Relaxed crystal structures

VGa (I41/amd), relaxed in r2SCAN:
{"group": "I4_1/amd", "origin": 1, "cell": {"a": 3.688, "c": 8.147}, "sites": [["V", "4a", 0, 0, 0], ["Ga", "4b", 0, 0, 0.5]]}

VGa (Pmma), relaxed in r2SCAN:
{"group": "Pmma", "cell": {"a": 4.471, "b": 2.76, "c": 4.676}, "sites": [["V", "2e", 0.25, 0, 0.331], ["Ga", "2f", 0.25, 0.5, 0.8225]]}
